Relaxed structures: LaH2I

The amount of Y in LaH2I was varied, by putting it in place of one La atom in cells of 72, 32 and 16 atoms. In each cell the atoms and the lattice relaxed.

LaH2I (P-3m1), relaxed in rVV10 (our DFT code):
{"group": "P-3m1", "cell": {"a": 4.131, "c": 11.399}, "sites": [["H", "2c", 0, 0, 0.1356], ["H", "2d", "1/3", "2/3", 0.9372], ["I", "2d", "1/3", "2/3", 0.6491], ["La", "2d", "1/3", "2/3", 0.1516]]}

LaH2I (P-3m1), relaxed in r2SCAN+D3(BJ) (our DFT code):
{"group": "P-3m1", "cell": {"a": 4.102, "c": 11.419}, "sites": [["H", "2c", 0, 0, 0.1336], ["H", "2d", "1/3", "2/3", 0.9377], ["I", "2d", "1/3", "2/3", 0.6538], ["La", "2d", "1/3", "2/3", 0.1502]]}

Y substituting for La in LaH2I (P-3m1), 5.56% Y, relaxed in HSE06+D3 (VASP):
{"group": "R3m", "cell": {"a": 12.216, "c": 34.422}, "sites": [["H", "3a", 0, 0, 0.1282], ["H", "3a", 0, 0, 0.4651], ["H", "3a", 0, 0, 0.7983], ["H", "9b", 0.1089, 0.5544, 0.4239], ["H", "9b", 0.1098, 0.2196, 0.0901], ["H", "9b", 0.1111, 0.2222, 0.4238], ["H", "9b", 0.2116, 0.1058, 0.0673], ["H", "9b", 0.2219, 0.4438, 0.0669], ["H", "9b", 0.2221, 0.4441, 0.1551], ["H", "9b", 0.2221, 0.4442, 0.8218], ["H", "9b", 0.2221, 0.1111, 0.8221], ["H", "9b", 0.2221, 0.4443, 0.4004], ["H", "18c", 0.0003, 0.3335, 0.7983], ["I", "3a", 0, 0, 0.2245], ["I", "3a", 0, 0, 0.5586], ["I", "3a", 0, 0, 0.8922], ["I", "9b", 0.1072, 0.2145, 0.9984], ["I", "9b", 0.1103, 0.5552, 0.3303], ["I", "9b", 0.1105, 0.5553, 0.9972], ["I", "18c", 0.0004, 0.3341, 0.8919], ["La", "3a", 0, 0, 0.3949], ["La", "3a", 0, 0, 0.7281], ["La", "9b", 0.111, 0.222, 0.16], ["La", "9b", 0.111, 0.5555, 0.1607], ["La", "9b", 0.1111, 0.5555, 0.4942], ["La", "18c", 0, 0.3312, 0.0616], ["Y", "3a", 0, 0, 0.0626]]}

Y substituting for La in LaH2I (P-3m1), 5.56% Y, relaxed in rVV10 (our DFT code):
{"group": "R3m", "cell": {"a": 12.351, "c": 34.146}, "sites": [["H", "3a", 0, 0, 0.1284], ["H", "3a", 0, 0, 0.4655], ["H", "3a", 0, 0, 0.7987], ["H", "9b", 0.1086, 0.5543, 0.4235], ["H", "9b", 0.1095, 0.219, 0.0897], ["H", "9b", 0.1111, 0.5555, 0.0901], ["H", "9b", 0.2107, 0.1054, 0.0661], ["H", "9b", 0.2218, 0.4437, 0.0661], ["H", "9b", 0.2221, 0.4441, 0.1561], ["H", "9b", 0.2221, 0.1111, 0.8231], ["H", "9b", 0.2221, 0.4442, 0.3994], ["H", "9b", 0.2222, 0.4443, 0.8229], ["H", "18c", 0.0004, 0.3336, 0.7987], ["I", "3a", 0, 0, 0.2275], ["I", "3a", 0, 0, 0.5616], ["I", "3a", 0, 0, 0.8951], ["I", "9b", 0.1075, 0.2151, 0.9954], ["I", "9b", 0.1105, 0.5552, 0.3273], ["I", "9b", 0.1107, 0.5553, 0.9942], ["I", "18c", 0.0002, 0.3329, 0.2282], ["La", "3a", 0, 0, 0.394], ["La", "3a", 0, 0, 0.7272], ["La", "9b", 0.111, 0.2219, 0.161], ["La", "9b", 0.111, 0.5555, 0.1616], ["La", "9b", 0.1111, 0.5555, 0.4952], ["La", "18c", 0.0022, 0.3355, 0.7273], ["Y", "3a", 0, 0, 0.0618]]}

Y substituting for La in LaH2I (P-3m1), 5.56% Y, relaxed in r2SCAN+D3(BJ) (our DFT code):
{"group": "R3m", "cell": {"a": 12.264, "c": 34.189}, "sites": [["H", "3a", 0, 0, 0.2015], ["H", "3a", 0, 0, 0.5347], ["H", "3a", 0, 0, 0.8717], ["H", "9b", 0.1056, 0.2112, 0.9332], ["H", "9b", 0.1103, 0.5551, 0.2666], ["H", "9b", 0.1108, 0.5554, 0.1779], ["H", "9b", 0.1109, 0.5554, 0.5111], ["H", "9b", 0.111, 0.5555, 0.9333], ["H", "9b", 0.1111, 0.2221, 0.1775], ["H", "9b", 0.2189, 0.1094, 0.9101], ["H", "9b", 0.221, 0.4421, 0.9096], ["H", "9b", 0.2222, 0.1111, 0.5764], ["H", "18c", 0.0001, 0.3331, 0.8681], ["I", "3a", 0, 0, 0.1064], ["I", "3a", 0, 0, 0.4399], ["I", "3a", 0, 0, 0.7741], ["I", "9b", 0.2149, 0.1075, 0.0031], ["I", "9b", 0.2219, 0.4438, 0.0045], ["I", "9b", 0.222, 0.444, 0.3376], ["I", "18c", 0.0007, 0.3337, 0.44], ["La", "3a", 0, 0, 0.2724], ["La", "3a", 0, 0, 0.6056], ["La", "9b", 0.2219, 0.111, 0.8395], ["La", "9b", 0.2222, 0.4444, 0.1721], ["La", "9b", 0.2222, 0.4444, 0.8386], ["La", "18c", 0, 0.3312, 0.9389], ["Y", "3a", 0, 0, 0.9379]]}

Y substituting for La in LaH2I (P-3m1), 12.5% Y, relaxed in HSE06+D3 (VASP):
{"group": "P3m1", "cell": {"a": 8.112, "c": 11.437}, "sites": [["H", "1a", 0, 0, 0.9486], ["H", "1b", "1/3", "2/3", 0.1327], ["H", "1b", "1/3", "2/3", 0.8705], ["H", "1c", "2/3", "1/3", 0.0615], ["H", "3d", 0.1655, 0.331, 0.0633], ["H", "3d", 0.319, 0.1595, 0.1308], ["H", "3d", 0.3336, 0.1668, 0.8674], ["H", "3d", 0.5005, 0.0011, 0.938], ["I", "1a", 0, 0, 0.6586], ["I", "1c", "2/3", "1/3", 0.343], ["I", "3d", 0.0017, 0.5009, 0.6568], ["I", "3d", 0.162, 0.3241, 0.3386], ["La", "1c", "2/3", "1/3", 0.8497], ["La", "3d", 0.0002, 0.5001, 0.1484], ["La", "3d", 0.1665, 0.333, 0.8531], ["Y", "1a", 0, 0, 0.146]]}

Y substituting for La in LaH2I (P-3m1), 12.5% Y, relaxed in rVV10 (our DFT code):
{"group": "P3m1", "cell": {"a": 8.2, "c": 11.358}, "sites": [["H", "1a", 0, 0, 0.9483], ["H", "1b", "1/3", "2/3", 0.1351], ["H", "1b", "1/3", "2/3", 0.867], ["H", "1c", "2/3", "1/3", 0.0626], ["H", "3d", 0.1651, 0.3302, 0.0643], ["H", "3d", 0.3178, 0.1589, 0.1345], ["H", "3d", 0.3336, 0.1668, 0.8641], ["H", "3d", 0.5005, 0.001, 0.9371], ["I", "1a", 0, 0, 0.65], ["I", "1c", "2/3", "1/3", 0.3517], ["I", "3d", 0.0019, 0.5009, 0.6479], ["I", "3d", 0.1624, 0.3247, 0.3472], ["La", "1c", "2/3", "1/3", 0.8466], ["La", "3d", 0.0001, 0.5001, 0.1513], ["La", "3d", 0.1665, 0.333, 0.8503], ["Y", "1a", 0, 0, 0.1483]]}

Y substituting for La in LaH2I (P-3m1), 12.5% Y, relaxed in r2SCAN+D3(BJ) (our DFT code):
{"group": "P3m1", "cell": {"a": 8.141, "c": 11.369}, "sites": [["H", "1a", 0, 0, 0.9486], ["H", "1b", "1/3", "2/3", 0.1331], ["H", "1b", "1/3", "2/3", 0.8691], ["H", "1c", "2/3", "1/3", 0.0621], ["H", "3d", 0.165, 0.33, 0.0639], ["H", "3d", 0.3185, 0.1592, 0.1323], ["H", "3d", 0.3337, 0.1668, 0.866], ["H", "3d", 0.5005, 0.001, 0.9375], ["I", "1a", 0, 0, 0.6545], ["I", "1c", "2/3", "1/3", 0.3473], ["I", "3d", 0.0018, 0.5009, 0.6526], ["I", "3d", 0.1623, 0.3247, 0.3427], ["La", "1c", "2/3", "1/3", 0.848], ["La", "3d", 0.0001, 0.5001, 0.1499], ["La", "3d", 0.1665, 0.3329, 0.8516], ["Y", "1a", 0, 0, 0.1474]]}

Y substituting for La in LaH2I (P-3m1), 25% Y, relaxed in HSE06+D3 (VASP):
16
Lattice="4.0261 0 0 -2.0131 3.4867 0 0 0 22.8672" pbc="T T T"
H 2.013 1.162 0.767
H 0 0 1.486
Y 0 2.324 1.667
I 2.013 1.162 3.768
I 0 2.324 7.448
La 2.013 1.162 9.688
H 0 0 9.884
H 0 2.324 10.694
H 2.013 1.162 12.116
H 0 0 12.924
La 0 2.324 13.122
I 2.013 1.162 15.363
I 0 2.324 19.025
La 2.013 1.162 21.263
H 0 0 21.406
H 0 2.324 22.316

Y substituting for La in LaH2I (P-3m1), 25% Y, relaxed in rVV10 (our DFT code):
16
Lattice="4.0709 0 0 -2.0355 3.5255 0 0 0 22.6363" pbc="T T T"
H 2.035 1.175 0.778
H 0 0 1.514
Y 0 2.35 1.687
I 2.035 1.175 3.835
I 0 2.35 7.257
La 2.035 1.175 9.55
H 0 0 9.744
H 0 2.35 10.571
H 2.035 1.175 12.003
H 0 0 12.829
La 0 2.35 13.023
I 2.035 1.175 15.316
I 0 2.35 18.727
La 2.035 1.175 21.017
H 0 0 21.148
H 0 2.35 22.091

Y substituting for La in LaH2I (P-3m1), 25% Y, relaxed in r2SCAN+D3(BJ) (our DFT code):
16
Lattice="4.0411 0 0 -2.0205 3.4997 0 0 0 22.6634" pbc="T T T"
H 2.021 1.167 0.771
H 0 0 1.491
Y 0 2.333 1.675
I 2.021 1.167 3.79
I 0 2.333 7.32
La 2.021 1.167 9.578
H 0 0 9.78
H 0 2.333 10.589
H 2.021 1.167 12.014
H 0 0 12.822
La 0 2.333 13.024
I 2.021 1.167 15.282
I 0 2.333 18.802
La 2.021 1.167 21.056
H 0 0 21.194
H 0 2.333 22.12
